Relaxed point defects in K2SrTh2Mo6O24 (P-1)

Each is one defect in a periodic cell, named by the atoms that it adds and removes. Nearby atoms may have rearranged, and its site needn't be the most stable one. Unless it was free, the lattice is the bulk crystal's, which may come from another functional.

Ag in place of one Sr atom (AgK8Mo24O96Sr3Th8, charge -1), loosely relaxed in r2SCAN:
140
Lattice="-6.9739 -8.2988 0.0009 -9.0168 8.1812 -0.0089 3.5847 3.6772 -15.159" pbc="T T T"
Mo -5.96 1.531 -15.106
Mo -6.999 9.723 -15.113
Mo -9.008 0.757 -14.868
Mo -1.027 0.82 -14.862
O -1.184 5.548 -14.262
O -8.315 8.383 -14.259
O -7.304 0.193 -14.233
O -6.103 2.999 -14.192
O 1.891 3.025 -14.209
O -9.225 5.471 -14.236
O -2.019 -0.445 -13.99
O -4.759 0.673 -13.953
O -3.925 5.317 -13.95
O -6.729 6.107 -13.987
O -3.062 7.826 -14.031
O -5.785 8.864 -13.971
O -5.691 -2.087 -13.948
O -9.277 2.194 -13.942
O -1.277 2.239 -13.905
O -2.948 -2.903 -13.841
K -11.804 2.896 -12.752
Th -5.028 7.099 -12.774
Th -4.013 -1.083 -12.724
K -3.798 2.998 -12.727
Sr -7.815 4.074 -12.738
Sr 0.198 4.137 -12.749
O -4.934 -2.882 -11.292
O -11.073 0.652 -11.311
O -3.078 0.75 -11.271
O -5.955 5.354 -11.312
O -2.23 -1.956 -11.186
O -6.32 2.28 -11.165
O 1.678 2.339 -11.171
O -9.423 2.839 -11.164
O -3.244 6.245 -11.206
O -5.689 -0.405 -11.063
O -1.407 2.92 -11.137
O -6.703 7.835 -11.081
O -7.544 -2.487 -11.039
O -8.356 0.201 -11.029
O -0.356 0.273 -11.012
O -8.572 5.766 -11.049
Mo -9.73 1.324 -10.384
Mo -1.719 1.409 -10.354
Mo -6.571 0.94 -10.118
Mo -7.581 9.179 -10.135
Mo -8.938 -1.849 -10.039
Mo -9.957 6.412 -10.045
Mo -5.804 -2.232 -9.83
Mo -6.818 6.018 -9.845
O -7.146 -1.061 -9.079
O -8.154 7.186 -9.087
O -6.221 -3.732 -8.976
O -9.8 -0.459 -9.01
O -1.79 -0.387 -8.984
O -8.02 1.682 -9.048
O -0.005 1.749 -9.028
O -7.247 4.518 -8.998
O -4.437 -1.615 -8.872
O -10.615 2.027 -8.853
O -10.135 5.068 -8.895
O -2.13 5.112 -8.885
O -5.452 6.625 -8.884
O -5.357 1.12 -8.816
O -2.598 2.095 -8.818
O -6.369 9.365 -8.83
K -3.599 -4.392 -8.467
K -4.625 3.827 -8.516
Th -8.901 3.374 -7.626
Th -0.875 3.418 -7.586
Th -11.523 0.161 -7.537
Th -3.533 0.196 -7.523
K -7.776 -0.249 -6.653
K -8.834 7.964 -6.665
O -7.04 2.513 -6.444
O -6.043 -5.816 -6.313
O -6.913 -3.085 -6.293
O -10.261 -1.531 -6.262
O -9.798 1.487 -6.338
O -1.823 1.523 -6.297
O -7.982 5.216 -6.311
O -2.299 -1.488 -6.238
O -5.175 -0.939 -6.175
O -2.622 4.026 -6.156
O -6.198 7.328 -6.193
O -12.396 1.837 -6.127
O -4.411 1.879 -6.142
O -10.608 3.967 -6.144
O -5.268 4.673 -6.116
O -4.241 -3.634 -6.032
Mo -5.592 -2.419 -5.282
Mo -6.614 5.817 -5.347
Mo -2.484 -2.828 -5.078
Mo -5.865 2.64 -5.09
Mo -3.479 5.414 -5.126
Mo -4.817 -5.604 -5.023
Mo -10.674 2.18 -4.786
Mo -2.722 2.215 -4.763
O -4.106 3.355 -4.158
O -5.707 -4.275 -4.065
O -3.872 -2.18 -4.083
O -6.242 1.302 -4.114
O -12.037 3.289 -4.111
O -6.743 3.995 -4.142
O -4.877 6.056 -4.131
O -10.985 0.652 -4.035
O -3.058 0.715 -3.988
O -14.053 1.239 -3.973
O -9.189 -2.715 -3.942
O -6.548 -1.814 -3.889
O -9.304 2.815 -3.874
O -10.202 5.522 -3.933
O -7.481 6.463 -3.875
O -1.366 2.877 -3.838
K -8.382 0.481 -2.614
Th -7.356 -3.582 -2.413
Sr -12.58 -0.572 -2.424
K -0.609 0.593 -2.445
Th -8.361 4.647 -2.446
Ag -4.285 -0.477 -2.306
O -8.405 -1.759 -1.271
O -11.127 1.294 -1.252
O -7.581 2.859 -1.27
O -9.441 6.42 -1.292
O -6.618 -5.353 -1.168
O -3.007 1.419 -1.244
O -10.34 3.95 -1.153
O -6.662 5.646 -1.21
O -9.32 -4.206 -1.11
O -5.682 -2.634 -1.146
O -6.153 0.548 -1.039
O -11.15 -1.981 -0.93
O -3.173 -1.977 -0.925
O -14.306 0.489 -0.939
O -13.092 3.293 -0.927
O -5.06 3.382 -0.936
Mo -11.378 2.72 -0.313
Mo -3.347 2.802 -0.287
Mo -6.368 2.002 -0.143
Mo -5.414 -6.209 -0.037

Ag in place of one Sr atom (AgK8Mo24O96Sr3Th8, charge +1), loosely relaxed in r2SCAN:
140
Lattice="-6.9739 -8.2988 0.0009 -9.0168 8.1812 -0.0089 3.5847 3.6772 -15.159" pbc="T T T"
Mo -6.014 1.437 -15.101
Mo -6.901 9.751 -15.078
Mo -9.016 0.693 -14.865
Mo -1.138 0.853 -14.908
O 0.697 0.376 -14.369
O -7.307 0.047 -14.29
O -1.2 5.461 -14.282
O -6.156 2.904 -14.195
O 1.891 3.059 -14.235
O -9.199 5.535 -14.239
O -5.702 -2.206 -14.05
O -2.028 -0.419 -13.985
O -4.776 0.569 -14.008
O -6.74 6.22 -13.985
O -3.058 7.752 -14.031
O -5.696 8.953 -14.001
O -9.243 2.113 -13.915
O -1.356 2.265 -13.95
O -3.972 5.31 -13.864
O -2.921 -2.897 -13.847
Th -4.048 -1.135 -12.724
K -3.852 2.951 -12.734
Sr -7.812 4.093 -12.749
Sr 0.152 4.103 -12.72
Th -4.998 7.083 -12.719
K -11.852 2.978 -12.616
O -4.955 -2.895 -11.298
O -11.073 0.662 -11.306
O -3.097 0.718 -11.271
O -5.969 5.367 -11.317
O -2.245 -1.968 -11.187
O -6.311 2.274 -11.183
O 1.651 2.341 -11.184
O -9.411 2.846 -11.171
O -3.258 6.249 -11.166
O -5.696 -0.42 -11.074
O -1.448 2.903 -11.143
O -6.711 7.852 -11.086
O -7.559 -2.494 -11.024
O -8.355 0.199 -11.025
O -0.369 0.272 -11.006
O -8.581 5.772 -11.046
Mo -9.723 1.336 -10.386
Mo -1.749 1.395 -10.354
Mo -6.572 0.939 -10.138
Mo -7.597 9.189 -10.134
Mo -8.94 -1.844 -10.014
Mo -9.97 6.412 -10.049
Mo -5.814 -2.234 -9.826
Mo -6.827 6.036 -9.842
O -7.143 -1.061 -9.075
O -8.013 1.697 -9.061
O -8.16 7.195 -9.091
O -6.224 -3.733 -8.962
O -9.796 -0.439 -8.995
O -1.807 -0.392 -8.979
O -0.017 1.756 -9.02
O -7.242 4.53 -8.997
O -4.448 -1.622 -8.86
O -10.61 2.051 -8.857
O -10.141 5.075 -8.886
O -5.458 6.651 -8.893
O -5.362 1.115 -8.831
O -2.61 2.094 -8.812
O -2.122 5.125 -8.849
O -6.381 9.384 -8.831
K -4.625 3.841 -8.538
K -3.622 -4.375 -8.371
Th -8.874 3.385 -7.664
Th -11.53 0.184 -7.553
Th -0.87 3.425 -7.598
Th -3.555 0.211 -7.544
K -7.779 -0.211 -6.675
K -8.796 8.026 -6.7
O -7.042 2.538 -6.466
O -5.993 -5.711 -6.293
O -10.253 -1.523 -6.277
O -9.813 1.526 -6.337
O -1.828 1.526 -6.296
O -7.983 5.245 -6.308
O -6.893 -3.024 -6.245
O -2.254 -1.423 -6.175
O -4.413 1.903 -6.16
O -6.185 7.353 -6.183
O -5.166 -0.884 -6.089
O -12.377 1.905 -6.107
O -10.593 4.047 -6.116
O -2.61 3.995 -6.13
O -5.261 4.695 -6.114
O -4.177 -3.49 -5.882
Mo -6.618 5.84 -5.345
Mo -5.633 -2.347 -5.198
Mo -2.407 -2.803 -5.091
Mo -5.879 2.658 -5.106
Mo -3.49 5.436 -5.139
Mo -4.788 -5.549 -4.973
Mo -10.672 2.162 -4.766
Mo -2.743 2.246 -4.807
O -4.108 3.356 -4.162
O -6.262 1.322 -4.141
O -12.015 3.296 -4.073
O -6.743 4.014 -4.148
O -4.862 6.072 -4.127
O -5.696 -4.216 -4.024
O -9.184 -2.724 -3.965
O -10.964 0.64 -4.013
O -3.132 0.713 -4.015
O -14.053 1.274 -3.963
O -3.811 -2.079 -3.9
O -9.301 2.831 -3.88
O -1.375 2.85 -3.873
O -10.186 5.58 -3.894
O -7.47 6.481 -3.861
O -6.586 -1.766 -3.82
K -8.36 0.402 -2.65
K -0.332 0.611 -2.621
Ag -3.456 -0.617 -2.485
Th -7.432 -3.63 -2.427
Sr -12.537 -0.596 -2.392
Th -8.349 4.62 -2.446
O -8.499 -1.864 -1.299
O -3.083 1.103 -1.287
O -9.49 6.498 -1.34
O -6.6 -5.371 -1.186
O -9.39 -4.426 -1.198
O -5.783 -2.61 -1.152
O -11.103 1.339 -1.247
O -7.631 2.821 -1.243
O -6.704 5.611 -1.178
O -10.328 4.017 -1.149
O -3.236 -1.941 -1.023
O -5.085 3.236 -0.985
O -4.077 -4.839 -0.919
O -11.194 -2.08 -0.944
O -14.244 0.495 -0.926
O -6.333 0.454 -0.92
Mo -3.4 2.602 -0.351
Mo -11.373 2.766 -0.327
Mo -6.45 1.941 -0.109
Mo -5.391 -6.198 -0.045

Ag in place of one Sr atom (AgK8Mo24O96Sr3Th8, charge +3, atomic moments summing to 1.7 μB), loosely relaxed in r2SCAN:
140
Lattice="-6.9739 -8.2988 0.0009 -9.0168 8.1812 -0.0089 3.5847 3.6772 -15.159" pbc="T T T"
Mo -5.898 1.579 -15.041
Mo -6.678 9.799 -14.962
Mo -6.911 -1.376 -14.935
Mo -9.18 0.86 -14.91
Mo -1.249 0.885 -14.866
O 0.634 0.902 -14.712
O -1.086 5.451 -14.414
O -9.178 5.46 -14.276
O -6.031 3.09 -14.229
O 2.086 3.147 -14.205
O -7.305 0.16 -14.033
O -1.512 2.343 -13.995
O -3.854 5.321 -13.956
O -6.743 6.263 -13.954
O -3.003 7.835 -13.992
O -2.914 -2.858 -13.873
O -2.075 -0.358 -13.919
O -4.788 0.678 -13.919
O -9.38 2.242 -13.913
O -5.524 9.013 -13.902
O -5.731 -2.157 -13.816
Sr -7.823 4.071 -12.71
Sr 0.193 4.052 -12.709
Th -3.987 -1.13 -12.58
Th -4.932 7.046 -12.648
K -3.897 3.102 -12.48
K -11.874 3.152 -12.342
O -4.897 -2.951 -11.26
O -11.054 0.614 -11.298
O -3.089 0.7 -11.251
O -5.925 5.309 -11.329
O -2.215 -2.031 -11.192
O -6.316 2.224 -11.194
O 1.655 2.279 -11.23
O -1.411 2.868 -11.155
O -3.217 6.182 -11.204
O -5.68 -0.468 -11.065
O -9.382 2.801 -11.15
O -8.553 5.734 -11.051
O -6.679 7.793 -11.118
O -7.524 -2.543 -11.037
O -8.333 0.153 -11.031
O -0.358 0.226 -11.047
Mo -9.696 1.285 -10.378
Mo -1.702 1.363 -10.356
Mo -7.571 9.136 -10.156
Mo -6.566 0.905 -10.122
Mo -8.907 -1.898 -10.017
Mo -9.937 6.375 -10.038
Mo -5.8 -2.292 -9.801
Mo -6.811 5.979 -9.849
O -7.138 -1.114 -9.074
O -7.997 1.638 -9.05
O 0.006 1.698 -9.058
O -8.134 7.165 -9.111
O -9.777 -0.507 -9.013
O -1.774 -0.433 -8.997
O -7.231 4.488 -8.997
O -6.212 -3.785 -8.946
O -4.432 -1.658 -8.863
O -10.59 1.986 -8.857
O -10.106 5.041 -8.89
O -2.112 5.068 -8.875
O -5.44 6.597 -8.91
O -6.347 9.342 -8.878
O -5.343 1.082 -8.836
O -2.581 2.051 -8.823
K -3.576 -4.43 -8.463
K -4.612 3.797 -8.492
Th -11.516 0.123 -7.557
Th -8.896 3.335 -7.626
Th -0.894 3.346 -7.586
Th -3.538 0.173 -7.534
K -7.799 -0.285 -6.663
K -8.851 7.907 -6.694
O -7.06 2.461 -6.406
O -6.051 -5.869 -6.312
O -6.974 -3.118 -6.285
O -10.279 -1.579 -6.256
O -2.334 -1.53 -6.255
O -9.811 1.46 -6.34
O -1.843 1.478 -6.284
O -7.988 5.174 -6.293
O -5.2 -0.99 -6.185
O -6.201 7.29 -6.205
O -4.275 -3.661 -6.06
O -12.402 1.81 -6.144
O -4.429 1.848 -6.13
O -10.626 3.942 -6.148
O -2.639 3.983 -6.141
O -5.285 4.625 -6.099
Mo -6.611 5.788 -5.355
Mo -5.614 -2.486 -5.336
Mo -2.501 -2.858 -5.095
Mo -5.874 2.604 -5.077
Mo -3.491 5.371 -5.125
Mo -4.816 -5.655 -5.043
Mo -10.697 2.152 -4.814
Mo -2.752 2.179 -4.767
O -5.735 -4.321 -4.081
O -3.89 -2.234 -4.09
O -6.21 1.256 -4.075
O -12.061 3.27 -4.133
O -4.12 3.323 -4.145
O -6.763 3.957 -4.117
O -4.887 6.014 -4.119
O -11.001 0.631 -4.049
O -3.097 0.692 -3.977
O -14.022 1.192 -3.983
O -9.2 -2.753 -3.925
O -6.544 -1.857 -3.879
O -9.333 2.799 -3.879
O -10.212 5.527 -3.949
O -7.486 6.438 -3.864
O -1.377 2.834 -3.836
Ag -4.941 -0.466 -2.822
K -0.361 0.515 -2.768
K -8.49 0.422 -2.667
Th -8.445 4.622 -2.576
Th -7.406 -3.684 -2.526
Sr -12.564 -0.568 -2.479
O -9.535 6.505 -1.357
O -8.432 -1.849 -1.277
O -3.319 -0.156 -1.317
O -11.048 1.316 -1.274
O -7.615 2.896 -1.266
O -6.522 -5.295 -1.206
O -5.621 -2.528 -1.25
O -2.793 0.979 -1.183
O -6.842 5.745 -1.154
O -6.242 0.568 -1.12
O -10.309 4.031 -1.061
O -9.393 -4.474 -1.043
O -14.28 0.5 -0.974
O -5.112 3.467 -0.854
O -4.024 -4.765 -0.793
O -11.192 -2.069 -0.768
Mo -11.332 2.714 -0.319
Mo -6.414 2.02 -0.219
Mo -5.382 -6.212 -0.065

Ag in place of one Sr atom (AgK8Mo24O96Sr3Th8, atomic moments summing to 1 μB), loosely relaxed in r2SCAN:
140
Lattice="-6.9739 -8.2988 0.0009 -9.0168 8.1812 -0.0089 3.5847 3.6772 -15.159" pbc="T T T"
Mo -5.998 1.472 -15.109
Mo -6.955 9.72 -15.076
Mo -9.021 0.726 -14.862
Mo -1.086 0.825 -14.877
O -7.312 0.118 -14.263
O -1.198 5.498 -14.267
O -8.31 8.455 -14.295
O -6.137 2.939 -14.2
O 1.868 3.03 -14.217
O -9.211 5.493 -14.229
O -5.701 -2.154 -14.006
O -2.017 -0.454 -13.978
O -4.768 0.609 -13.998
O -6.733 6.159 -13.973
O -3.064 7.787 -14.024
O -5.731 8.913 -13.99
O -9.265 2.153 -13.923
O -1.322 2.239 -13.917
O -3.957 5.327 -13.867
O -2.938 -2.913 -13.843
K -3.822 2.958 -12.76
Th -4.034 -1.118 -12.734
K -11.848 2.945 -12.66
Sr -7.809 4.083 -12.737
Sr 0.163 4.121 -12.73
Th -5.015 7.09 -12.726
O -4.945 -2.886 -11.299
O -11.074 0.663 -11.302
O -3.091 0.733 -11.279
O -5.966 5.362 -11.304
O -2.242 -1.964 -11.187
O -6.312 2.281 -11.179
O 1.663 2.345 -11.178
O -9.42 2.85 -11.168
O -3.255 6.256 -11.175
O -5.693 -0.409 -11.073
O -1.435 2.914 -11.143
O -6.711 7.847 -11.08
O -7.555 -2.484 -11.031
O -8.355 0.207 -11.028
O -0.367 0.274 -11.008
O -8.579 5.772 -11.044
Mo -9.725 1.338 -10.382
Mo -1.743 1.404 -10.358
Mo -6.573 0.945 -10.133
Mo -7.595 9.19 -10.133
Mo -8.937 -1.839 -10.022
Mo -9.969 6.416 -10.049
Mo -5.807 -2.226 -9.831
Mo -6.828 6.034 -9.836
O -7.143 -1.055 -9.078
O -8.017 1.699 -9.059
O -8.161 7.196 -9.086
O -6.221 -3.727 -8.976
O -9.794 -0.44 -8.998
O -1.806 -0.383 -8.985
O -0.015 1.76 -9.027
O -7.249 4.531 -8.989
O -4.443 -1.612 -8.868
O -10.613 2.047 -8.854
O -10.142 5.079 -8.889
O -2.125 5.127 -8.862
O -5.458 6.645 -8.884
O -5.362 1.12 -8.826
O -2.612 2.1 -8.823
O -6.38 9.379 -8.83
K -4.628 3.841 -8.527
K -3.617 -4.386 -8.418
Th -8.892 3.387 -7.645
Th -0.868 3.433 -7.597
Th -11.527 0.177 -7.544
Th -3.545 0.216 -7.535
K -7.77 -0.218 -6.668
K -8.811 8.011 -6.69
O -7.04 2.543 -6.464
O -6.006 -5.754 -6.317
O -6.888 -3.055 -6.272
O -10.256 -1.514 -6.267
O -9.803 1.509 -6.337
O -1.817 1.546 -6.31
O -7.989 5.241 -6.304
O -2.269 -1.444 -6.209
O -4.412 1.912 -6.167
O -6.195 7.349 -6.179
O -5.166 -0.905 -6.13
O -12.381 1.864 -6.116
O -10.61 4.007 -6.134
O -2.613 4.023 -6.144
O -5.266 4.699 -6.113
O -4.201 -3.567 -5.966
Mo -6.623 5.838 -5.339
Mo -5.603 -2.378 -5.236
Mo -2.449 -2.814 -5.104
Mo -5.87 2.664 -5.108
Mo -3.487 5.438 -5.131
Mo -4.802 -5.576 -5.001
Mo -10.673 2.165 -4.772
Mo -2.724 2.258 -4.804
O -4.103 3.368 -4.165
O -6.249 1.322 -4.144
O -12.032 3.275 -4.088
O -6.743 4.013 -4.144
O -4.87 6.074 -4.124
O -5.699 -4.249 -4.046
O -9.185 -2.712 -3.956
O -3.847 -2.139 -4.009
O -10.962 0.64 -4.017
O -3.093 0.732 -4.043
O -14.068 1.251 -3.979
O -6.566 -1.795 -3.855
O -9.302 2.828 -3.88
O -1.363 2.873 -3.863
O -10.206 5.541 -3.919
O -7.483 6.478 -3.859
K -8.347 0.43 -2.648
K -0.389 0.607 -2.585
Ag -3.552 -0.622 -2.455
Th -7.397 -3.611 -2.418
Sr -12.551 -0.583 -2.401
Th -8.365 4.63 -2.441
O -8.472 -1.825 -1.3
O -3.064 1.236 -1.266
O -9.509 6.46 -1.325
O -6.607 -5.371 -1.176
O -9.367 -4.336 -1.164
O -11.113 1.306 -1.235
O -7.618 2.839 -1.241
O -6.701 5.627 -1.185
O -5.746 -2.64 -1.129
O -10.333 3.974 -1.14
O -3.222 -2 -0.961
O -5.081 3.291 -0.961
O -4.073 -4.875 -0.911
O -11.186 -2.041 -0.94
O -14.267 0.487 -0.929
O -6.304 0.483 -0.921
Mo -11.375 2.734 -0.307
Mo -3.384 2.682 -0.328
Mo -6.428 1.968 -0.104
Mo -5.402 -6.209 -0.035

Ag in place of one Sr atom (AgK8Mo24O96Sr3Th8, charge +2, atomic moments summing to 1 μB), loosely relaxed in r2SCAN:
140
Lattice="-6.9739 -8.2988 0.0009 -9.0168 8.1812 -0.0089 3.5847 3.6772 -15.159" pbc="T T T"
Mo -3.025 5.995 -15.161
Mo -6.934 9.709 -15.103
Mo -8.95 0.814 -14.994
Mo -5.947 1.469 -15.034
Mo -1.076 0.805 -14.86
O -1.265 5.081 -14.383
O -7.284 0.142 -14.276
O -8.279 8.449 -14.306
O -6.149 2.949 -14.179
O 1.896 3.014 -14.237
O -9.242 5.477 -14.238
O -2.981 7.607 -14.112
O -5.857 -2.145 -13.957
O -2.024 -0.474 -13.98
O -4.725 0.649 -13.974
O -5.683 8.906 -14.03
O -3.008 -2.896 -13.882
O -9.364 2.097 -13.939
O -4.129 5.357 -13.942
O -6.768 6.179 -13.949
O -1.266 2.176 -13.843
Th -4.009 -1.138 -12.679
K -11.832 2.972 -12.675
K -3.777 3.036 -12.713
Sr -7.824 4.11 -12.711
Sr 0.251 4.002 -12.634
Th -5.124 7.157 -12.627
O -4.945 -2.885 -11.306
O -11.097 0.679 -11.318
O -3.105 0.735 -11.299
O -5.988 5.372 -11.286
O -2.254 -1.975 -11.187
O -6.327 2.284 -11.201
O -9.425 2.849 -11.179
O -3.273 6.26 -11.247
O -7.569 -2.485 -11.083
O -5.698 -0.409 -11.095
O -8.369 0.209 -11.053
O 1.675 2.34 -11.143
O -1.439 2.911 -11.117
O -6.734 7.843 -11.054
O -0.375 0.275 -10.999
O -8.593 5.776 -11.027
Mo -9.734 1.342 -10.39
Mo -1.761 1.39 -10.358
Mo -6.584 0.948 -10.158
Mo -8.955 -1.843 -10.081
Mo -7.621 9.201 -10.082
Mo -9.984 6.414 -10.034
Mo -5.827 -2.217 -9.835
Mo -6.855 6.03 -9.806
O -7.165 -1.061 -9.112
O -8.03 1.69 -9.075
O -8.181 7.197 -9.061
O -6.249 -3.725 -8.998
O -9.816 -0.454 -9.038
O -1.825 -0.377 -8.998
O -0.027 1.755 -9.014
O -7.262 4.519 -8.974
O -4.464 -1.608 -8.878
O -10.616 2.037 -8.864
O -10.153 5.08 -8.879
O -2.15 5.128 -8.918
O -5.475 6.635 -8.869
O -5.384 1.124 -8.845
O -2.631 2.099 -8.83
O -6.392 9.364 -8.804
K -3.625 -4.387 -8.475
K -4.641 3.847 -8.518
Th -8.894 3.366 -7.643
Th -0.908 3.453 -7.606
Th -11.519 0.16 -7.545
Th -3.564 0.246 -7.545
K -7.788 -0.227 -6.71
K -8.83 8.013 -6.65
O -7.059 2.519 -6.418
O -6.031 -5.741 -6.337
O -6.909 -3.038 -6.283
O -2.296 -1.446 -6.262
O -9.822 1.5 -6.347
O -1.831 1.567 -6.313
O -8 5.232 -6.296
O -10.268 -1.517 -6.242
O -5.185 -0.895 -6.156
O -10.629 4.003 -6.158
O -6.199 7.345 -6.17
O -12.397 1.87 -6.134
O -4.423 1.919 -6.147
O -2.623 4.042 -6.13
O -5.281 4.695 -6.101
O -4.215 -3.561 -6.004
Mo -6.622 5.826 -5.353
Mo -5.615 -2.364 -5.26
Mo -2.478 -2.812 -5.164
Mo -5.873 2.656 -5.079
Mo -3.489 5.442 -5.095
Mo -4.818 -5.574 -5.039
Mo -10.705 2.175 -4.801
Mo -2.723 2.265 -4.795
O -5.702 -4.231 -4.074
O -6.223 1.331 -4.082
O -12.046 3.287 -4.113
O -4.101 3.38 -4.148
O -6.759 4.016 -4.123
O -4.881 6.071 -4.102
O -3.859 -2.141 -4.047
O -10.98 0.651 -4.033
O -3.071 0.736 -4.028
O -14.08 1.26 -4.006
O -10.231 5.568 -3.966
O -9.181 -2.685 -3.927
O -6.556 -1.763 -3.867
O -9.316 2.836 -3.917
O -1.366 2.902 -3.862
O -7.504 6.474 -3.857
K -8.42 0.328 -2.795
K -0.401 0.628 -2.611
Th -8.479 4.68 -2.585
Ag -3.509 -0.656 -2.471
Sr -12.603 -0.501 -2.486
Th -7.323 -3.582 -2.45
O -7.634 2.642 -1.386
O -9.522 6.461 -1.375
O -8.5 -1.8 -1.268
O -2.974 1.281 -1.282
O -6.583 -5.351 -1.212
O -9.285 -4.318 -1.173
O -11.123 1.298 -1.218
O -10.299 3.948 -1.153
O -6.758 5.518 -1.191
O -5.755 -2.573 -1.091
O -3.212 -2.023 -0.965
O -4.069 -4.861 -0.903
O -11.25 -1.99 -0.931
O -14.289 0.485 -0.935
O -5.024 3.28 -0.894
Mo -3.296 2.726 -0.379
O -5.627 0.704 -0.272
Mo -11.377 2.736 -0.303
Mo -5.419 -6.208 -0.044
